Relaxed crystal structures

Ni7GeAs2 (I4/mmm), relaxed in r2SCAN:
{"group": "I4/mmm", "cell": {"a": 3.609, "c": 18.904}, "sites": [["Ni", "2a", 0, 0, 0], ["Ni", "4d", 0, 0.5, 0.25], ["Ni", "8g", 0, 0.5, 0.0909], ["Ge", "2b", 0, 0, 0.5], ["As", "4e", 0, 0, 0.1698]]}

Ni7GeAs2 (Pnma), relaxed in r2SCAN:
{"group": "Pnma", "cell": {"a": 4.721, "b": 7.62, "c": 13.614}, "sites": [["Ge", "4c", 0.5181, 0.25, 0.5657], ["Ni", "4c", 0.0188, 0.25, 0.635], ["Ni", "4c", 0.3054, 0.25, 0.2229], ["Ni", "4c", 0.4316, 0.25, 0.4001], ["As", "8d", 0.0758, 0.0467, 0.358], ["Ni", "8d", -0.0379, 0.0486, 0.8049], ["Ni", "8d", 0.2478, 0.0045, 0.0199]]}

Lu2Ni2GaGe3 (Amm2), relaxed in PBEsol:
{"group": "Amm2", "cell": {"a": 3.954, "b": 3.911, "c": 17.225}, "sites": [["Lu", "2a", 0, 0, 0], ["Lu", "2b", 0.5, 0, 0.2178], ["Ni", "2a", 0, 0, 0.7809], ["Ni", "2b", 0.5, 0, 0.437], ["Ga", "2a", 0, 0, 0.3597], ["Ge", "2a", 0, 0, 0.651], ["Ge", "2b", 0.5, 0, 0.5669], ["Ge", "2b", 0.5, 0, 0.8582]]}

Ca3Ni6Ge2 (Im-3m), relaxed in r2SCAN:
{"group": "Im-3m", "cell": {"a": 8.86}, "sites": [["Ca", "12e", 0.2935, 0, 0], ["Ni", "24h", 0, 0.3274, 0.3274], ["Ge", "8c", 0.25, 0.25, 0.25]]}

Ni6GeSi (P4/mmm), relaxed in r2SCAN:
{"group": "P4/mmm", "cell": {"a": 3.499, "c": 6.998}, "sites": [["Ge", "1a", 0, 0, 0], ["Si", "1b", 0, 0, 0.5], ["Ni", "1c", 0.5, 0.5, 0], ["Ni", "1d", 0.5, 0.5, 0.5], ["Ni", "4i", 0, 0.5, 0.2567]]}

Ni4Cu2GeSi (P4/mmm), relaxed in r2SCAN:
{"group": "P4/mmm", "cell": {"a": 3.605, "c": 6.814}, "sites": [["Ge", "1a", 0, 0, 0], ["Si", "1b", 0, 0, 0.5], ["Cu", "1c", 0.5, 0.5, 0], ["Cu", "1d", 0.5, 0.5, 0.5], ["Ni", "4i", 0, 0.5, 0.2579]]}
